Relaxed structures from a DFT study of these cases:
- tetrakis(tert-butoxo)hafnium adsorbed on a full inhibitor layer of trimethoxy(propyl)silane (bound by Si(nPr)(OMe)3 + H* → SiC5H13O2* + CH4O; 2.5 per nm²) on amorphous HfO2 with 6.7 OH per nm²
- the reaction O-[C5H13O2Si]* + Hf(OtBu)4 → O-Hf(OtBu)3* + [C5H13O2Si]OtBu* (Hf(OtBu)4 = tetrakis(tert-butoxo)hafnium) at a full inhibitor layer of trimethoxy(propyl)silane (bound by Si(nPr)(OMe)3 + H* → SiC5H13O2* + CH4O; 2.5 per nm²) on amorphous HfO2 with 6.7 OH per nm²
- the reaction O-H* + Hf(OtBu)4 → O-Hf(OtBu)3* + tBuOH (Hf(OtBu)4 = tetrakis(tert-butoxo)hafnium) at a full inhibitor layer of trimethoxy(propyl)silane (bound by Si(nPr)(OMe)3 + H* → SiC5H13O2* + CH4O; 2.5 per nm²) on amorphous HfO2 with 6.7 OH per nm²
- tetrakis(tert-butoxo)hafnium adsorbed on a full inhibitor layer of trimethoxy(propyl)silane (bound by Si(nPr)(OMe)3 + H* → SiC5H13O2* + CH4O; 2.5 per nm²), less one molecule per cell, on amorphous HfO2 with 6.7 OH per nm²
- the reaction O-H* + Hf(OtBu)4 → O-Hf(OtBu)3* + tBuOH (Hf(OtBu)4 = tetrakis(tert-butoxo)hafnium) at a full inhibitor layer of trimethoxy(propyl)silane (bound by Si(nPr)(OMe)3 + H* → SiC5H13O2* + CH4O; 2.5 per nm²), less one molecule per cell, on amorphous HfO2 with 6.7 OH per nm²
- the reaction O-[C5H13O2Si]* + Hf(OtBu)4 → O-Hf(OtBu)3* + [C5H13O2Si]OtBu* (Hf(OtBu)4 = tetrakis(tert-butoxo)hafnium) at a full inhibitor layer of trimethoxy(propyl)silane (bound by Si(nPr)(OMe)3 + H* → SiC5H13O2* + CH4O; 2.5 per nm²), less one molecule per cell, on amorphous HfO2 with 6.7 OH per nm²

They can include metastable forms and reference structures, such as a clean host or a free molecule. Learned potentials proposed many of the starting structures, and made any amorphous part.

A slab (C31H86Hf29O73Si3), relaxed in r2SCAN+rVV10 with the first 49 atoms held:
222
Lattice="11.0452 0 0 -0.3012 10.8186 0 0 0 37.5" pbc="T T F"
H 3.936 6.808 6
O 4.147 7.473 6.655
H 0.503 1.544 7.021
H 2.618 3.776 7.005
O 1.034 0.885 7.479
O 1.971 3.436 7.627
H 6.892 8.544 7.691
O 1.544 9.102 7.87
O 9.528 8.735 8.066
Hf 3.057 7.979 8.209
H 4.377 10.627 8.22
O 2.018 6.307 8.3
O 4.565 9.685 8.312
O 6.901 8.257 8.61
Hf -0.088 9.996 8.559
O 10.165 4.413 8.75
Hf 2.333 1.742 8.914
O 4.261 1.958 8.916
Hf 1.026 4.792 8.981
H 6.879 6.044 8.958
O 9.872 0.572 9.287
O 6.962 5.309 9.578
O 7.571 2.533 9.751
Hf 8.725 8.243 9.782
O 1.72 0.124 9.932
Hf 5.617 9.168 10.042
O 1.548 3.061 10.13
Hf 8.717 4.309 10.109
O 3.958 7.954 10.117
Hf 5.618 2.347 10.356
O 9.403 6.454 10.39
O 10.53 9.066 10.431
O 5.564 0.263 10.567
Hf 8.797 1.012 10.78
O 7.66 9.826 10.836
O 0.983 5.385 10.872
O 5.046 4.194 10.951
O 6.887 7.56 10.973
O 9.74 2.813 11.216
Hf 6.206 5.764 11.69
O 1.466 8.172 11.661
Hf 0.733 10.249 11.7
Hf -0.152 6.857 11.828
Hf 0.517 3.438 11.92
O 7.726 4.499 11.956
O 4.279 2.079 12.061
O 6.846 1.814 12.203
Hf 3.387 7.977 12.179
O 5.192 9.052 12.168
O 9.956 0.164 12.269
O 0.981 1.473 12.338
O 4.173 6.113 12.333
O 10.289 5.029 12.581
O 2.811 10.176 12.556
Hf 5.162 0.308 12.65
Hf 4.007 4.004 12.735
Hf 7.385 8.69 12.747
O 9.409 8.105 12.762
O 2.087 3.812 13.182
O 6.789 6.866 13.482
O 6.679 10.452 13.497
Hf 7.469 3.127 13.636
O 5.741 4.217 13.602
O 0.46 9.915 13.724
O 0.383 6.865 13.887
Hf 10.798 1.073 13.994
O -0.069 3.159 14.236
O 3.011 8.107 14.23
O 8.863 1.733 14.256
O 4.404 0.272 14.543
Hf 10.201 5.155 14.561
Hf 10.161 8.6 14.718
Hf 2.271 10.091 14.717
O 8.28 4.671 14.819
H 5.761 4.96 14.802
O 7.977 8.788 14.826
O 3.174 5.136 14.997
Hf 7.923 0.135 15.136
O 1.573 1.229 15.099
O 6.568 1.862 15.142
Hf 1.863 3.347 15.198
Hf 1.918 6.8 15.366
Hf 7.389 6.761 15.449
O 9.651 10.533 15.409
O 3.859 2.826 15.459
O 9.45 6.859 15.573
O 5.823 5.42 15.721
O 0.733 5.065 15.81
O 0.961 8.572 15.841
Hf 4.979 1.305 16.21
O 6.237 7.999 16.604
Hf 4.235 4.705 16.742
O 3.059 10.42 16.667
O 6.276 10.631 16.679
H 6.163 9.633 16.779
H 10.45 3.242 16.873
O 3.101 6.558 17.058
H 5.55 7.564 17.124
H -0.005 1.585 17.183
O 2.378 3.707 17.404
O 5.283 2.995 17.493
C 10.544 2.455 17.628
H 0.123 10.056 17.57
H 9.743 5.144 17.708
O 7.832 5.976 17.745
H 3.312 7.226 17.726
H 9.532 2.161 17.921
H 9.685 6.887 18
H 5.966 3.142 18.168
C 9.195 5.938 18.213
O 5.236 5.633 18.316
Si 3.051 10.236 18.255
O 4.514 0.592 18.524
C 0.234 9.865 18.639
H 0.378 8.78 18.718
O 3.641 8.766 18.719
O 0.196 2.908 18.777
Si 1.583 3.8 18.809
H 9.118 9.954 18.837
Si 6.7 5.569 18.926
H 1.584 0.871 19.015
O 1.185 5.37 19.132
C 1.473 10.62 19.143
H 6.398 0.266 19.284
H 9.22 5.755 19.289
O 6.992 3.994 19.364
H 6.289 8.494 19.415
C 10.011 10.29 19.371
H 10.265 0.559 19.456
H 8.012 8.26 19.479
C 5.438 0.684 19.599
H 8.975 3.497 19.775
H 5.557 1.735 19.865
H 3.764 7.121 19.919
H 2.926 2.144 19.998
H 4.483 4.031 19.968
C 3.411 8.152 19.988
C 7.099 8.151 20.069
C 7.983 3.465 20.231
H 2.346 8.149 20.239
H 1.602 10.479 20.227
C 2.551 3.137 20.264
H 0.154 6.69 20.304
H 7.733 2.42 20.432
C 0.614 5.701 20.382
C 6.909 6.671 20.411
H 9.971 9.883 20.384
H 5.076 0.136 20.473
H 10.882 4.991 20.694
C 3.731 3.981 20.755
H 3.968 8.666 20.779
H 3.42 5.019 20.923
H 6.004 6.534 21.018
H 1.838 2.969 21.08
H 7.736 6.34 21.052
H 7.476 10.059 21.057
H 8.008 3.996 21.188
H 1.373 5.735 21.172
H 10.59 2.652 21.311
C 7.185 9.035 21.307
H 0.251 8.402 21.797
H 6.223 9.077 21.827
H 9.347 1.563 21.947
H 4.624 2.377 21.914
H 0.005 1.097 22.005
C 4.372 3.436 22.027
H 7.92 8.638 22.013
C 10.361 1.938 22.102
H 5.295 3.969 22.271
H 10.079 9.29 22.727
C 0.05 8.893 22.751
H 3.696 3.52 22.882
H 0.744 9.73 22.86
H 1.124 3.836 23.015
H 1.894 6.876 23.006
H 5.022 6.093 23.218
C 10.474 2.58 23.478
O 9.606 3.706 23.527
H 5.762 7.665 23.564
H 1.576 2.248 23.659
C 0.854 3.064 23.74
O 10.371 6.814 23.683
C 1.638 7.369 23.946
C 0.209 7.903 23.899
C 5.282 6.794 24.012
H 2.347 8.183 24.112
O 7.419 5.786 24.339
H 9.005 1.279 24.377
H 10.673 0.701 24.543
Hf 9.306 5.383 24.45
H 4.362 7.112 24.506
C 10.037 1.589 24.553
H 0.929 3.492 24.744
H 5.42 4.152 24.782
H 1.745 6.642 24.756
C 6.224 6.14 25.014
C -0.148 8.566 25.227
H 9.87 8.937 25.197
H 0.517 9.406 25.442
H 10.097 2.05 25.542
C 5.601 4.868 25.585
H 7.036 8.016 25.713
H -0.063 7.841 26.038
H 4.651 5.085 26.08
C 6.571 7.121 26.132
H 6.275 4.41 26.312
O 9.817 5.178 26.281
H 5.678 7.421 26.685
H 7.273 6.659 26.831
H 0.35 3.199 27.132
H 1.183 4.76 27.229
H 8.902 3.082 27.565
C 10.112 4.87 27.633
C 0.406 4.141 27.68
H 8.043 4.518 28.145
H -0.036 6.793 28.053
C 8.994 3.983 28.173
H 9.26 6.734 28.322
C 10.191 6.173 28.422
H 0.692 3.923 28.711
H 9.195 3.688 29.205
H 10.363 5.971 29.481

A slab (C31H86Hf29O73Si3), relaxed in r2SCAN+rVV10 with the first 49 atoms held:
222
Lattice="11.0452 0 0 -0.3012 10.8186 0 0 0 37.5" pbc="T T F"
H 3.936 6.808 6
O 4.147 7.473 6.655
H 0.503 1.544 7.021
H 2.618 3.776 7.005
O 1.034 0.885 7.479
O 1.971 3.436 7.627
H 6.892 8.544 7.691
O 1.544 9.102 7.87
O 9.528 8.735 8.066
Hf 3.057 7.979 8.209
H 4.377 10.627 8.22
O 2.018 6.307 8.3
O 4.565 9.685 8.312
O 6.901 8.257 8.61
Hf -0.088 9.996 8.559
O 10.165 4.413 8.75
Hf 2.333 1.742 8.914
O 4.261 1.958 8.916
Hf 1.026 4.792 8.981
H 6.879 6.044 8.958
O 9.872 0.572 9.287
O 6.962 5.309 9.578
O 7.571 2.533 9.751
Hf 8.725 8.243 9.782
O 1.72 0.124 9.932
Hf 5.617 9.168 10.042
O 1.548 3.061 10.13
Hf 8.717 4.309 10.109
O 3.958 7.954 10.117
Hf 5.618 2.347 10.356
O 9.403 6.454 10.39
O 10.53 9.066 10.431
O 5.564 0.263 10.567
Hf 8.797 1.012 10.78
O 7.66 9.826 10.836
O 0.983 5.385 10.872
O 5.046 4.194 10.951
O 6.887 7.56 10.973
O 9.74 2.813 11.216
Hf 6.206 5.764 11.69
O 1.466 8.172 11.661
Hf 0.733 10.249 11.7
Hf -0.152 6.857 11.828
Hf 0.517 3.438 11.92
O 7.726 4.499 11.956
O 4.279 2.079 12.061
O 6.846 1.814 12.203
Hf 3.387 7.977 12.179
O 5.192 9.052 12.168
O 9.956 0.164 12.269
O 0.981 1.473 12.338
O 4.173 6.113 12.333
O 10.291 5.029 12.582
O 2.811 10.176 12.558
Hf 5.164 0.308 12.65
Hf 4.006 4.004 12.732
Hf 7.386 8.69 12.747
O 9.41 8.103 12.764
O 2.087 3.813 13.183
O 6.788 6.865 13.481
O 6.681 10.452 13.496
Hf 7.467 3.126 13.637
O 5.737 4.215 13.604
O 0.46 9.913 13.725
O 0.384 6.864 13.89
Hf 10.798 1.072 13.992
O -0.068 3.158 14.237
O 3.009 8.106 14.231
O 8.863 1.734 14.255
O 4.405 0.277 14.542
Hf 10.201 5.153 14.562
Hf 10.162 8.601 14.722
Hf 2.273 10.095 14.716
O 8.278 4.673 14.815
H 5.752 4.961 14.806
O 7.977 8.788 14.826
O 3.168 5.132 15.004
Hf 7.924 0.135 15.135
O 1.578 1.225 15.096
O 6.569 1.861 15.142
Hf 1.861 3.35 15.199
Hf 1.918 6.802 15.368
Hf 7.386 6.759 15.447
O 9.651 10.535 15.412
O 3.856 2.826 15.476
O 9.447 6.859 15.571
O 5.814 5.422 15.724
O 0.729 5.061 15.818
O 0.96 8.574 15.849
Hf 4.983 1.305 16.214
O 6.244 7.996 16.611
O 3.076 10.418 16.662
O 6.285 10.636 16.687
Hf 4.232 4.699 16.75
H 6.171 9.64 16.791
H 10.084 3.213 16.937
H 0.122 1.788 17.016
O 3.111 6.56 17.056
H 5.544 7.566 17.117
O 2.367 3.703 17.413
O 5.296 2.995 17.493
C 10.496 2.438 17.592
H 9.796 5.264 17.6
O 7.828 5.944 17.721
H 3.302 7.216 17.741
H 0.024 10.106 17.656
H 9.664 1.82 17.941
H 9.614 6.952 18.086
H 5.974 3.135 18.174
C 9.192 5.952 18.187
O 5.23 5.618 18.333
Si 3.051 10.251 18.251
O 4.512 0.608 18.519
O 0.106 2.989 18.719
H 0.401 8.808 18.747
O 3.619 8.78 18.733
C 0.229 9.891 18.707
Si 1.509 3.852 18.776
Si 6.703 5.561 18.918
H 1.591 0.91 18.962
O 1.148 5.441 19.049
H 9.139 9.908 19.128
C 1.482 10.665 19.134
H 9.236 5.647 19.233
H 6.387 0.438 19.342
H 7.788 8.348 19.312
O 6.997 3.994 19.386
H 6.07 8.467 19.531
C 5.383 0.759 19.631
C 10.073 10.269 19.564
H 10.303 0.537 19.666
H 8.976 3.413 19.71
H 5.399 1.809 19.928
H 4.384 3.96 20.008
H 3.755 7.173 19.982
C 3.382 8.198 20.017
C 6.992 8.173 20.042
H 2.684 2.191 20.156
C 8.016 3.483 20.229
H 0.132 6.802 20.189
H 1.636 10.573 20.219
C 2.38 3.231 20.306
C 0.594 5.816 20.292
H 2.315 8.185 20.254
C 6.949 6.68 20.382
H 5.046 0.154 20.478
H 7.721 2.483 20.554
H 10.87 5.112 20.633
H 10.154 9.858 20.575
C 3.597 4.037 20.761
H 3.355 5.104 20.813
H 3.919 8.742 20.8
H 7.859 6.414 20.935
H 7.315 10.1 21.008
H 1.628 3.199 21.108
H 8.138 4.106 21.123
H 1.363 5.878 21.072
H 6.121 6.472 21.073
C 7.217 9.044 21.271
H 8.137 8.751 21.79
H 6.396 8.946 21.987
H 9.188 0.786 22.074
H 4.397 2.514 22.082
C 4.138 3.576 22.107
H -0.035 8.379 22.19
H 5.034 4.132 22.391
H 6.726 1.14 22.527
H 9.674 6.254 22.458
H 9.569 2.449 22.562
H 4.802 7.094 22.707
C 9.428 1.427 22.924
H 3.394 3.711 22.899
H 1.401 7.59 22.871
H 7.019 2.818 23.021
C 0.494 8.148 23.116
H 0.005 5.396 23.18
H 10.371 1.081 23.356
C 6.982 1.785 23.371
C 10.195 6.041 23.394
H 6.761 5.73 23.564
H 0.783 9.088 23.592
C 4.369 7.097 23.709
H 3.668 6.261 23.783
H 3.82 8.03 23.846
C 8.318 1.363 23.97
H 6.189 1.702 24.118
H 9.51 5.506 24.054
C 10.637 7.346 24.05
O 9.483 8.113 24.312
O 8.197 0.028 24.415
H 5.672 4.817 24.629
C 6.292 5.713 24.551
O 6.328 8.099 24.626
C 5.47 6.983 24.761
H 8.742 3.29 24.87
Hf 7.969 9.037 25.047
C 8.662 2.242 25.169
H 1.205 6.471 25.209
H 7.082 5.651 25.306
C 0.302 7.064 25.371
H 9.614 1.932 25.604
H 7.887 2.157 25.934
H 0.584 8.001 25.854
H 10.685 6.516 26.043
C 4.867 7.004 26.163
H 4.201 6.152 26.318
H 4.296 7.923 26.31
H 5.661 6.968 26.912
O 8.173 9.023 26.951
H 9.249 0.535 27.917
H 10.557 9.416 28.013
H 7.537 0.283 28.285
C 8.422 9.298 28.315
H 9.973 7.799 28.433
C 8.251 10.796 28.544
C 9.85 8.864 28.635
H 6.4 8.798 28.881
H 7.532 7.437 28.954
C 7.418 8.506 29.146
H 8.738 0.237 29.589
H 10.089 9.051 29.684
H 7.566 8.685 30.213

A slab (C31H86Hf29O73Si3), relaxed in r2SCAN+rVV10 with the first 49 atoms held:
222
Lattice="11.0452 0 0 -0.3012 10.8186 0 0 0 37.5" pbc="T T F"
H 3.936 6.808 6
O 4.147 7.473 6.655
H 0.503 1.544 7.021
H 2.618 3.776 7.005
O 1.034 0.885 7.479
O 1.971 3.436 7.627
H 6.892 8.544 7.691
O 1.544 9.102 7.87
O 9.528 8.735 8.066
Hf 3.057 7.979 8.209
H 4.377 10.627 8.22
O 2.018 6.307 8.3
O 4.565 9.685 8.312
O 6.901 8.257 8.61
Hf -0.088 9.996 8.559
O 10.165 4.413 8.75
Hf 2.333 1.742 8.914
O 4.261 1.958 8.916
Hf 1.026 4.792 8.981
H 6.879 6.044 8.958
O 9.872 0.572 9.287
O 6.962 5.309 9.578
O 7.571 2.533 9.751
Hf 8.725 8.243 9.782
O 1.72 0.124 9.932
Hf 5.617 9.168 10.042
O 1.548 3.061 10.13
Hf 8.717 4.309 10.109
O 3.958 7.954 10.117
Hf 5.618 2.347 10.356
O 9.403 6.454 10.39
O 10.53 9.066 10.431
O 5.564 0.263 10.567
Hf 8.797 1.012 10.78
O 7.66 9.826 10.836
O 0.983 5.385 10.872
O 5.046 4.194 10.951
O 6.887 7.56 10.973
O 9.74 2.813 11.216
Hf 6.206 5.764 11.69
O 1.466 8.172 11.661
Hf 0.733 10.249 11.7
Hf -0.152 6.857 11.828
Hf 0.517 3.438 11.92
O 7.726 4.499 11.956
O 4.279 2.079 12.061
O 6.846 1.814 12.203
Hf 3.387 7.977 12.179
O 5.192 9.052 12.168
O 9.957 0.162 12.268
O 0.982 1.475 12.338
O 4.174 6.113 12.335
O 10.293 5.028 12.584
O 2.81 10.175 12.558
Hf 5.164 0.308 12.651
Hf 4.005 4.004 12.73
Hf 7.386 8.688 12.747
O 9.411 8.104 12.763
O 2.086 3.811 13.189
O 6.788 6.863 13.48
O 6.682 10.452 13.494
Hf 7.466 3.126 13.638
O 5.733 4.209 13.606
O 0.459 9.913 13.723
O 0.388 6.864 13.89
Hf 10.798 1.073 13.994
O 8.863 1.733 14.25
O -0.07 3.156 14.247
O 3.01 8.106 14.232
O 4.405 0.281 14.54
Hf 10.203 5.153 14.565
Hf 10.162 8.602 14.722
Hf 2.272 10.097 14.715
O 8.278 4.674 14.815
H 5.743 4.961 14.808
O 7.978 8.786 14.826
O 3.167 5.13 15.012
Hf 7.924 0.134 15.133
O 1.58 1.225 15.089
O 6.572 1.862 15.143
Hf 1.86 3.353 15.205
Hf 1.918 6.802 15.37
Hf 7.389 6.754 15.448
O 9.651 10.536 15.411
O 3.851 2.826 15.491
O 9.451 6.86 15.569
O 5.808 5.425 15.724
O 0.729 5.06 15.821
O 0.96 8.577 15.851
Hf 4.985 1.308 16.213
O 6.257 7.989 16.622
O 3.071 10.423 16.659
O 6.287 10.633 16.684
Hf 4.231 4.701 16.76
H 6.178 9.636 16.793
H 10.156 2.936 16.956
O 3.102 6.557 17.066
H 5.559 7.559 17.13
H 0.293 1.609 17.151
O 2.368 3.711 17.435
O 5.3 2.998 17.495
H 9.716 5.005 17.531
C 10.611 2.241 17.675
O 7.849 5.915 17.698
H 3.312 7.238 17.721
H -0.018 9.829 17.911
H 9.751 6.718 17.974
H 9.819 1.588 18.057
C 9.222 5.777 18.119
H 5.986 3.138 18.168
Si 3.072 10.24 18.243
O 5.251 5.624 18.333
O 4.523 0.606 18.505
O 3.646 8.757 18.687
O 0.149 2.926 18.768
Si 1.533 3.82 18.816
Si 6.729 5.55 18.904
H 0.694 8.6 18.91
C 0.36 9.645 18.92
H 1.52 0.804 18.999
O 1.118 5.392 19.116
H 9.272 5.491 19.17
C 1.533 10.593 19.195
H 7.693 8.419 19.263
H 6.383 0.461 19.36
O 7.011 3.979 19.368
H 5.982 8.393 19.506
C 5.373 0.786 19.627
H 8.953 3.306 19.726
H 9.457 9.168 19.758
H 10.234 0.044 19.937
H 5.382 1.843 19.898
H 3.804 7.132 19.911
C 10.301 9.831 19.948
H 4.437 3.967 20.032
C 3.465 8.168 19.977
C 6.928 8.175 20.007
H 2.764 2.166 20.138
C 7.996 3.442 20.237
C 2.446 3.197 20.322
C 7.018 6.683 20.35
H 0.135 6.764 20.268
H 2.415 8.186 20.282
H 1.785 10.571 20.266
C 0.593 5.776 20.37
H 5.022 0.201 20.483
H 7.645 2.47 20.592
H 10.869 5.08 20.733
H 4.065 8.69 20.726
C 3.654 4.012 20.792
H 7.994 6.487 20.811
H 3.393 5.073 20.874
H 10.667 9.631 20.961
H 7.107 10.114 20.998
H 1.703 3.129 21.131
H 8.145 4.086 21.111
H 1.381 5.839 21.131
H 6.274 6.428 21.119
C 7.089 9.05 21.244
H 8.021 8.823 21.77
H 6.27 8.882 21.952
H 9.081 0.622 22.058
H 4.468 2.466 22.079
C 4.209 3.527 22.126
H 5.11 4.078 22.413
H 4.414 7.187 22.446
H 9.939 7.646 22.365
H 6.732 1.336 22.682
H 9.747 2.144 22.68
H 3.979 9.716 22.701
H 8.477 5.641 22.795
C 9.458 1.124 22.95
H 3.472 3.647 22.926
H 0.322 6.893 23.098
H 2.841 6.806 23.174
H 10.349 0.59 23.29
H 7.35 2.882 23.294
C 10.465 7.474 23.307
H 9.884 4.765 23.44
C 3.891 7.024 23.391
H 2.379 9.341 23.373
C 7.135 1.845 23.561
C 3.434 9.491 23.62
C 9.056 5.432 23.696
H 10.76 8.444 23.716
H 4.333 6.154 23.877
C 8.392 1.127 24.042
H 6.37 1.837 24.342
C 9.559 6.743 24.295
C 4.025 8.251 24.29
H 3.518 10.354 24.283
O 7.746 10.605 24.328
H 8.403 4.925 24.411
O 5.398 8.481 24.516
O 8.437 7.553 24.559
H 9.237 2.797 25.146
Hf 7.189 8.926 25.067
C 8.931 1.764 25.321
H 0.126 5.853 25.449
H 2.277 7.814 25.503
C 10.296 6.488 25.608
C 3.345 8 25.634
H 9.796 1.201 25.68
H 10.626 7.434 26.042
H 8.165 1.752 26.099
H 3.793 7.132 26.124
H 9.632 5.995 26.321
H 3.472 8.867 26.286
O 7.206 9.086 26.972
H 8.723 0.146 28.356
H 6.97 0.388 28.442
H 9.375 8.629 28.396
C 7.275 9.135 28.38
H 8.291 7.232 28.495
H 5.791 7.581 28.609
H 5.127 9.222 28.584
C 8.443 8.26 28.83
C 7.497 10.587 28.795
C 5.956 8.608 28.94
H 8.539 8.262 29.918
H 7.562 10.679 29.881
H 5.959 8.626 30.032

A slab (C15H50Hf28O69Si3), relaxed in r2SCAN+rVV10 with the first 49 atoms held:
165
Lattice="11.0452 0 0 -0.3012 10.8186 0 0 0 30" pbc="T T F"
H 3.936 6.808 6
O 4.147 7.473 6.655
H 0.503 1.544 7.021
H 2.618 3.776 7.005
O 1.034 0.885 7.479
O 1.971 3.436 7.627
H 6.892 8.544 7.691
O 1.544 9.102 7.87
O 9.528 8.735 8.066
Hf 3.057 7.979 8.209
H 4.377 10.627 8.22
O 2.018 6.307 8.3
O 4.565 9.685 8.312
O 6.901 8.257 8.61
Hf -0.088 9.996 8.559
O 10.165 4.413 8.75
Hf 2.333 1.742 8.914
O 4.261 1.958 8.916
Hf 1.026 4.792 8.981
H 6.879 6.044 8.958
O 9.872 0.572 9.287
O 6.962 5.309 9.578
O 7.571 2.533 9.751
Hf 8.725 8.243 9.782
O 1.72 0.124 9.932
Hf 5.617 9.168 10.042
O 1.548 3.061 10.13
Hf 8.717 4.309 10.109
O 3.958 7.954 10.117
Hf 5.618 2.347 10.356
O 9.403 6.454 10.389
O 10.53 9.066 10.431
O 5.564 0.263 10.567
Hf 8.797 1.012 10.78
O 7.66 9.826 10.836
O 0.983 5.385 10.872
O 5.046 4.194 10.951
O 6.887 7.56 10.973
O 9.74 2.813 11.216
Hf 6.206 5.764 11.69
O 1.466 8.172 11.661
Hf 0.733 10.249 11.7
Hf -0.152 6.857 11.828
Hf 0.517 3.438 11.92
O 7.726 4.499 11.956
O 4.279 2.079 12.061
O 6.846 1.814 12.203
Hf 3.387 7.977 12.179
O 5.192 9.052 12.168
O 9.959 0.164 12.267
O 0.982 1.475 12.338
O 4.17 6.112 12.33
Hf 5.163 0.308 12.649
O 10.294 5.028 12.585
O 2.811 10.176 12.556
Hf 4.005 4.003 12.73
Hf 7.385 8.689 12.747
O 9.41 8.101 12.764
O 2.085 3.811 13.187
O 6.787 6.864 13.482
O 6.68 10.451 13.495
Hf 7.466 3.126 13.637
O 5.734 4.212 13.605
O 0.461 9.913 13.724
O 0.385 6.866 13.891
Hf 10.801 1.074 13.994
O 8.865 1.734 14.25
O -0.068 3.159 14.248
O 3.011 8.106 14.231
O 4.403 0.286 14.537
Hf 10.202 5.153 14.566
Hf 10.162 8.601 14.722
Hf 2.272 10.098 14.714
O 8.277 4.674 14.816
H 5.748 4.965 14.808
O 7.978 8.788 14.823
O 3.165 5.132 15.009
Hf 7.926 0.136 15.132
O 1.579 1.227 15.096
O 6.573 1.861 15.141
Hf 1.86 3.358 15.206
Hf 1.92 6.805 15.371
Hf 7.388 6.756 15.447
O 9.652 10.536 15.41
O 3.851 2.827 15.491
O 9.448 6.86 15.575
O 5.812 5.426 15.724
O 0.728 5.066 15.825
O 0.962 8.579 15.849
Hf 4.985 1.305 16.212
O 6.257 7.994 16.621
O 3.084 10.413 16.652
O 6.289 10.636 16.685
Hf 4.234 4.698 16.757
H 6.178 9.64 16.795
H 0.192 1.844 17.02
H 10.007 3.147 17.044
O 3.115 6.566 17.058
H 5.562 7.561 17.133
O 2.37 3.719 17.434
O 5.308 2.996 17.487
H 9.816 5.283 17.589
C 10.532 2.4 17.651
O 7.837 5.93 17.73
H 3.318 7.231 17.731
H -0.032 9.969 17.796
H 9.793 1.68 18.016
H 9.61 6.953 18.126
H 5.986 3.128 18.169
C 9.202 5.944 18.196
Si 3.062 10.252 18.24
O 5.239 5.611 18.334
O 4.517 0.614 18.501
O 3.632 8.781 18.724
O 0.134 2.985 18.766
Si 1.535 3.851 18.814
H 0.562 8.705 18.828
C 0.29 9.768 18.821
H 1.543 0.873 18.924
Si 6.71 5.547 18.924
O 1.165 5.434 19.116
C 1.503 10.651 19.14
H 9.251 5.608 19.233
H 6.393 0.428 19.312
H 7.693 8.37 19.302
O 7.004 3.978 19.39
H 9.301 9.472 19.521
C 5.395 0.76 19.608
H 5.981 8.42 19.554
H 10.246 0.271 19.825
H 8.973 3.408 19.775
C 10.198 10.025 19.797
H 5.423 1.811 19.901
H 4.442 3.914 20.005
H 3.747 7.164 19.961
C 3.383 8.193 20.002
C 6.922 8.161 20.049
H 2.719 2.166 20.147
H 2.316 8.186 20.232
H 1.71 10.626 20.221
C 2.433 3.208 20.321
C 7.997 3.467 20.265
H 0.169 6.8 20.266
C 0.624 5.81 20.367
C 6.944 6.667 20.389
H 5.055 0.16 20.457
H 7.699 2.46 20.567
H 10.895 5.112 20.712
C 3.667 3.993 20.77
H 3.438 5.062 20.836
H 3.921 8.727 20.791
H 10.476 9.733 20.815
H 7.876 6.437 20.921
H 7.204 10.091 21.031
H 1.695 3.173 21.135
H 1.4 5.863 21.14
H 6.137 6.431 21.097
H 8.082 4.082 21.167
C 7.132 9.03 21.282
H 8.056 8.753 21.797
H 6.311 8.903 21.994
H 4.462 2.448 22.07
C 4.221 3.514 22.107
H 5.133 4.052 22.382
H 3.492 3.654 22.909
